Relaxed surfaces of CaO2Zn (P3m1)

Miller indices refer to the conventional cell with roughly a = 3.4 Å, c = 5.4 Å. A slab's termination, or an adsorbate's site, needn't be the most stable one. Unless it was free, the lattice is the bulk crystal's, which may come from another functional.

A (11-20) slab (7 Ca, 14 O and 7 Zn atoms), relaxed in r2SCAN:
28
Lattice="5.4259 0 0 0 5.784 0 0 0 25.0383" pbc="T T F"
O 1.128 3.96 7.268
Ca 5.424 0.049 7.528
Zn 2.54 2.922 7.462
O 3.933 1.821 7.725
O 1.251 1.11 8.972
Ca 0.041 3.024 9.097
Zn 3.093 0.871 9.344
O 4.125 4.969 9.348
Ca 0.294 0.126 10.825
O 1.303 3.933 10.757
O 4.038 2.019 10.888
Zn 3.167 3.947 10.88
O 1.349 1.068 12.519
Zn 3.215 1.057 12.519
Ca 0.287 3.016 12.519
O 4.068 4.912 12.519
Ca 0.294 0.126 14.214
O 4.038 2.019 14.15
Zn 3.167 3.947 14.158
O 1.303 3.933 14.281
Zn 3.093 0.871 15.694
O 4.125 4.969 15.69
Ca 0.041 3.024 15.941
O 1.251 1.11 16.066
O 3.933 1.821 17.313
Ca 5.424 0.049 17.511
Zn 2.54 2.922 17.577
O 1.128 3.96 17.77

A (01-12) slab (7 Ca, 14 O and 7 Zn atoms), relaxed in r2SCAN with the first 12 atoms held:
28
Lattice="3.3394 0 0 0 7.9307 0 0 0 28.3583" pbc="T T F"
O 0 0.391 11.489
Zn 1.67 7.02 11.467
O 1.67 5.75 12.821
Ca 0 4.322 12.934
Zn 0 1.198 13.446
O 1.67 2.5 13.467
O 0 7.86 14.799
Ca 1.67 6.432 14.912
Zn 1.67 3.308 15.425
O 0 4.609 15.446
O 1.67 2.038 16.778
Ca 0 0.61 16.891
O 0 4.036 7.817
Zn 1.67 3.131 7.934
O 1.67 1.38 8.725
Ca 0 7.883 8.914
Zn 0 4.968 9.543
O 1.67 6.281 9.606
Ca 1.67 2.153 10.905
O 0 3.596 10.862
Zn 0 5.411 17.444
O 1.67 6.652 17.472
Ca 1.67 2.714 18.829
O 0 4.229 18.988
O 0 0.966 19.206
Zn 1.67 7.773 19.42
Ca 0 5.431 20.812
O 1.67 6.651 20.925

A (01-11) slab (18 Ca, 36 O and 18 Zn atoms), relaxed in r2SCAN with the first 36 atoms held:
72
Lattice="6.3712 0 0 2.6255 9.6681 0 0 0 30.3328" pbc="T T F"
Zn 6.113 0.07 12.614
Zn 6.988 3.293 12.614
Zn 7.863 6.516 12.614
O 1.362 1.36 13.053
Ca 3.63 2.475 13.135
O 2.237 4.583 13.053
Ca 4.505 5.697 13.135
O 3.112 7.806 13.053
Ca 5.38 8.92 13.135
O 4.532 0.499 13.487
O 5.407 3.722 13.487
O 6.283 6.945 13.487
Zn 1.492 1.325 15.166
Zn 2.367 4.548 15.166
Zn 3.242 7.771 15.166
O 3.112 2.615 15.606
O 3.987 5.838 15.606
O 4.862 9.061 15.606
Ca 4.505 0.507 15.687
Ca 5.38 3.729 15.687
Ca 6.256 6.952 15.687
O 6.283 1.754 16.039
O 7.158 4.977 16.039
O 8.033 8.2 16.039
Zn 3.242 2.58 17.719
Zn 4.117 5.803 17.719
Zn 4.992 9.025 17.719
O 3.987 0.647 18.158
Ca 6.256 1.762 18.239
O 4.862 3.87 18.158
Ca 7.131 4.984 18.239
O 5.737 7.093 18.158
Ca 8.006 8.207 18.239
O 1.662 3.009 18.591
O 2.537 6.232 18.591
O 3.412 9.455 18.591
Ca 1.079 3.136 7.961
Ca 8.013 6.508 7.985
Ca 5.931 0.181 8.052
Zn 4.574 4.127 8.054
Zn 5.014 8.913 8.1
O 1.674 1.029 8.223
O 5.313 2.334 8.195
O 2.791 4.546 8.239
O 6.229 5.092 8.153
O 3.391 7.908 8.203
O 6.816 8.438 8.226
Zn 6.156 5.269 10.118
Zn 5.268 2.152 10.167
Zn 7.011 8.463 10.227
Ca 1.841 1.223 10.498
Ca 3.574 7.648 10.463
O 5.949 0.125 10.564
O 6.946 3.321 10.588
Ca 2.71 4.468 10.558
O 7.771 6.546 10.557
O 3.604 2.491 10.93
O 4.52 5.687 10.913
O 5.325 8.904 10.906
Zn 4.004 1.224 20.083
Zn 5.726 6.697 20.149
Zn 4.972 3.877 20.318
O 5.729 1.931 20.522
O 6.616 5.041 20.529
O 7.522 8.211 20.76
Ca 3.139 9.514 20.804
Ca 1.557 3.054 20.855
Ca 2.546 6.216 20.854
O 3.355 4.221 21.15
O 2.533 0.916 21.241
O 4.423 7.62 21.219
Zn 5.901 8.841 21.48
